Relaxed structures: P-3m1 MgBr2(0001) on F-43m BeS(110)

5 cells of MgBr2(0001) on 4 of BeS(110), with [1-100] along [1-10]; the film is strained by +3.9% and +1.8% in the plane and −2.0% along its normal. The learned potential PET-MAD placed the film on the substrate, for up to three pairs of terminations. DFT then relaxed up to 6 Å on each side of the interface, with the rest of the substrate held and the rest of the film rigid, and the same atoms of each slab alone.

The interface (44 Be, 30 Br, 15 Mg and 44 S atoms), relaxed in r2SCAN+rVV10:
133
Lattice="-6.8798 0 0 -3.4399 -9.7294 0 0 0 50.4" pbc="T T F"
S -8.602 -6.14 7.297
S -5.162 -6.14 7.297
S -5.162 -1.275 7.297
S -1.722 -1.275 7.297
Be -6.882 -5.204 7.789
Be -3.442 -5.204 7.789
Be -6.882 -0.339 7.789
Be -3.442 -0.339 7.789
Be -8.597 -7.295 9.048
Be -5.158 -7.295 9.048
Be -5.158 -2.43 9.048
Be -1.718 -2.43 9.048
S -6.878 -8.509 9.105
S -3.438 -8.509 9.105
S -6.878 -3.645 9.105
S -3.438 -3.645 9.105
S -8.599 -6.088 10.803
S -5.159 -6.088 10.803
Be -6.879 -4.868 10.834
Be -3.439 -4.868 10.834
S -5.159 -1.223 10.803
S -1.72 -1.223 10.803
Be -6.879 -0.004 10.834
Be -3.439 -0.004 10.834
S -6.88 -8.513 12.527
S -3.44 -8.513 12.527
Be -8.6 -7.297 12.527
Be -5.16 -7.297 12.527
S -6.88 -3.649 12.527
S -3.44 -3.649 12.527
Be -5.16 -2.432 12.527
Be -1.72 -2.432 12.527
S -8.6 -6.081 14.247
S -5.16 -6.081 14.247
Be -6.88 -4.865 14.247
Be -3.44 -4.865 14.247
S -5.16 -1.216 14.247
S -1.72 -1.216 14.247
Be -3.44 0 14.247
Be 0 0 14.247
S -6.88 -8.513 15.967
S -3.44 -8.513 15.967
Be -8.6 -7.297 15.967
Be -5.16 -7.297 15.967
S -6.88 -3.649 15.967
S -3.44 -3.649 15.967
Be -5.16 -2.432 15.967
Be -1.72 -2.432 15.967
S -8.6 -6.081 17.687
S -5.16 -6.081 17.687
Be -6.88 -4.865 17.687
Be -3.44 -4.865 17.687
S -5.16 -1.216 17.687
S -1.72 -1.216 17.687
Be -3.44 0 17.687
Be 0 0 17.687
S -6.88 -8.513 19.407
S -3.44 -8.513 19.407
Be -8.6 -7.297 19.407
Be -5.16 -7.297 19.407
S -6.88 -3.649 19.407
S -3.44 -3.649 19.407
Be -5.16 -2.432 19.407
Be -1.72 -2.432 19.407
S -8.599 -6.091 21.128
S -5.159 -6.091 21.129
Be -6.879 -4.87 21.107
Be -3.439 -4.869 21.108
S -5.16 -1.227 21.129
S -1.719 -1.226 21.129
Be -6.879 -0.005 21.108
Be -3.439 -0.006 21.107
S -6.879 -8.511 22.839
S -3.438 -8.509 22.84
S -6.879 -3.647 22.838
S -3.439 -3.643 22.839
Be -8.598 -7.293 22.896
Be -5.159 -7.294 22.896
Be -5.16 -2.428 22.897
Be -1.717 -2.429 22.896
Be -6.879 -5.181 24.181
Be -3.439 -5.176 24.185
Be -6.877 -0.31 24.189
Be -3.437 -0.319 24.18
S -8.6 -6.133 24.637
S -5.157 -6.133 24.636
S -5.159 -1.268 24.638
S -1.715 -1.268 24.637
Br -3.424 -8.809 27.782
Br -6.87 -6.88 27.847
Br -3.426 -4.893 27.814
Br -6.864 -2.989 27.797
Br -3.43 -1.011 27.865
Mg -8.013 -8.805 29.309
Mg -4.58 -6.866 29.264
Mg -8.008 -4.913 29.282
Mg -4.581 -2.971 29.288
Mg -1.131 -1.025 29.268
Br -9.177 -6.859 30.737
Br -5.716 -4.916 30.744
Br -2.273 -2.971 30.742
Br -5.737 -1.026 30.743
Br -5.699 -8.806 30.752
Br -7.964 -8.787 33.997
Br -4.524 -6.841 33.997
Br -7.964 -4.895 33.997
Br -4.524 -2.949 33.997
Br -1.084 -1.004 33.997
Mg -5.668 -8.787 35.456
Mg -9.108 -6.841 35.456
Mg -5.668 -4.895 35.456
Mg -2.228 -2.949 35.456
Mg -5.668 -1.003 35.456
Br -3.373 -8.787 36.913
Br -6.812 -6.841 36.913
Br -3.373 -4.895 36.913
Br -6.812 -2.949 36.913
Br -3.373 -1.004 36.913
Br -7.982 -8.792 40.16
Br -4.542 -6.846 40.16
Br -7.982 -4.9 40.16
Br -4.542 -2.954 40.16
Br -1.102 -1.009 40.16
Mg -5.691 -8.792 41.618
Mg -9.131 -6.846 41.618
Mg -5.691 -4.9 41.618
Mg -2.251 -2.954 41.618
Mg -5.691 -1.008 41.618
Br -3.393 -8.791 43.085
Br -6.832 -6.846 43.085
Br -3.393 -4.9 43.085
Br -6.832 -2.954 43.085
Br -3.393 -1.008 43.085

The strained slab of P-3m1 MgBr2(0001) alone (30 Br and 15 Mg atoms), relaxed in r2SCAN+rVV10:
45
Lattice="-6.8798 0 0 -3.4399 -9.7294 0 0 0 28.8" pbc="T T F"
Br -6.85 -6.818 6.75
Br -3.409 -8.761 6.755
Br -3.405 -4.871 6.755
Br -6.848 -2.933 6.754
Br -3.408 -0.981 6.752
Mg -7.991 -8.761 8.22
Mg -4.555 -6.814 8.221
Mg -7.992 -4.869 8.222
Mg -4.553 -2.924 8.222
Mg -1.113 -0.98 8.221
Br -5.696 -8.764 9.682
Br -9.138 -6.819 9.678
Br -5.697 -4.871 9.681
Br -2.258 -2.929 9.68
Br -5.698 -0.98 9.681
Br -7.954 -8.761 12.963
Br -4.514 -6.816 12.963
Br -7.954 -4.87 12.963
Br -4.514 -2.924 12.963
Br -1.074 -0.978 12.963
Mg -5.658 -8.761 14.421
Mg -9.098 -6.815 14.421
Mg -5.658 -4.87 14.421
Mg -2.218 -2.924 14.421
Mg -5.658 -0.978 14.421
Br -3.363 -8.761 15.879
Br -6.802 -6.816 15.879
Br -3.363 -4.87 15.879
Br -6.802 -2.924 15.879
Br -3.363 -0.978 15.879
Br -7.972 -8.767 19.126
Br -4.532 -6.821 19.126
Br -7.972 -4.875 19.126
Br -4.532 -2.929 19.126
Br -1.092 -0.983 19.126
Mg -5.681 -8.766 20.584
Mg -9.12 -6.821 20.584
Mg -5.681 -4.875 20.584
Mg -2.241 -2.929 20.584
Mg -5.681 -0.983 20.584
Br -3.382 -8.766 22.05
Br -6.822 -6.82 22.05
Br -3.382 -4.874 22.05
Br -6.822 -2.928 22.05
Br -3.382 -0.982 22.05
